Relaxed structures: In0.75Al0.25As/In0.8125Al0.1875As0.6875P0.3125 on In0.75Al0.25As(001)

Each layer is strained to the substrate's lattice, and an alloy is one quasirandom cell.

Bulk In0.8125Al0.1875As0.6875P0.3125, strained in its (001) plane (3 Al, 11 As, 13 In and 5 P atoms), relaxed in r2SCAN+rVV10:
32
Lattice="8.4584 0 0 0 8.4584 0 0 0 11.7841" pbc="T T T"
In 0.011 4.265 0.69
Al 4.215 4.309 0.719
In 4.267 8.381 0.694
In 8.419 8.421 0.66
P 2.212 4.259 2.049
As 2.105 8.45 2.145
As 6.249 4.337 2.168
As 6.353 8.357 2.265
In 6.329 2.135 3.646
In 2.137 2.188 3.588
In 2.128 6.288 3.603
Al 6.333 6.329 3.647
As 8.372 6.337 5.035
As 4.318 6.35 5.066
As 0.012 2.118 5.151
As 4.222 2.11 5.184
In 8.421 4.271 6.634
In 4.267 4.267 6.652
In 0.01 8.412 6.671
In 4.215 8.42 6.689
As 2.107 4.242 8.115
P 2.115 8.435 8.145
As 6.351 4.34 8.231
As 6.338 8.344 8.257
In 2.094 2.085 9.607
In 6.363 2.132 9.649
In 2.129 6.362 9.639
Al 6.329 6.319 9.693
P 4.317 6.237 11.046
P 8.367 6.338 10.963
P 0.004 2.116 11.077
As 4.225 2.216 11.164

A superlattice of the two layers (10 Al, 42 As, 38 In and 6 P atoms), relaxed in r2SCAN:
96
Lattice="8.4584 0 0 0 8.4584 0 0 0 35.5956" pbc="T T T"
Al 4.242 4.253 0.731
In 0.004 8.437 0.693
In 4.231 8.435 0.685
In 8.452 4.245 0.776
As 6.333 0 2.226
As 6.223 4.233 2.185
As 2.241 4.267 2.173
As 2.131 8.426 2.233
In 2.184 2.131 3.71
In 6.28 2.125 3.741
In 2.184 6.33 3.805
In 6.284 6.336 3.753
As 0.008 2.124 5.162
As 8.44 6.339 5.225
As 4.224 2.112 5.382
As 4.261 6.347 5.439
Al 4.246 0.022 6.738
In 8.433 0.027 6.727
Al 4.247 4.208 6.732
In 8.432 4.207 6.723
As 2.22 0.001 8.118
As 2.211 4.228 8.099
As 6.228 0.104 8.208
As 6.239 4.126 8.19
In 2.167 2.124 9.65
Al 6.289 2.126 9.642
In 2.172 6.334 9.648
In 6.289 6.335 9.642
As 8.354 2.098 11.001
As 0 6.363 11.105
As 4.335 2.207 11.157
As 4.232 6.254 11.261
In 4.25 0.03 12.648
In 8.43 0.032 12.639
Al 4.245 4.203 12.614
In 8.441 4.2 12.574
As 2.207 4.187 14.003
As 6.248 4.22 14.036
As 2.118 0.033 14.159
As 6.333 0.006 14.216
In 2.153 6.291 15.587
In 2.155 2.163 15.685
In 6.301 2.178 15.675
In 6.301 6.279 15.657
As 0.019 6.301 17.102
As 8.449 2.154 17.16
As 4.203 6.216 17.233
As 4.237 2.238 17.293
In 8.439 8.435 18.612
In 0.024 4.25 18.719
Al 4.192 4.25 18.727
In 4.239 8.437 18.652
As 2.1 0.014 20.134
P 2.215 4.224 20.076
As 6.241 4.33 20.154
As 6.35 8.353 20.199
In 6.333 2.119 21.615
In 2.135 2.174 21.617
In 2.136 6.294 21.573
Al 6.326 6.336 21.607
As 8.37 6.338 22.992
As 4.322 6.353 23.038
As 8.455 2.113 23.143
As 4.24 2.105 23.172
In 4.273 4.271 24.626
In 8.416 4.278 24.602
In 0.004 8.402 24.641
In 4.22 8.414 24.665
As 2.105 4.242 26.082
P 2.112 8.435 26.105
As 6.356 4.345 26.207
As 6.34 8.341 26.225
In 2.093 2.079 27.57
In 6.369 2.128 27.61
In 2.127 6.368 27.598
Al 6.335 6.327 27.66
P 8.368 6.357 28.927
P 0.005 2.102 29.046
P 4.32 6.247 28.993
As 4.227 2.21 29.117
In 0.013 4.269 30.406
Al 4.215 4.317 30.428
In 4.272 8.379 30.438
In 8.413 8.42 30.442
P 2.217 4.277 31.743
As 6.25 4.343 31.863
As 2.123 8.44 31.905
As 6.332 8.357 32.045
In 2.165 2.218 33.277
In 2.146 6.263 33.348
In 6.312 2.176 33.374
Al 6.321 6.29 33.383
As 0.036 2.15 34.813
As 4.325 6.221 34.841
As 8.371 6.302 34.751
As 4.208 2.236 34.926
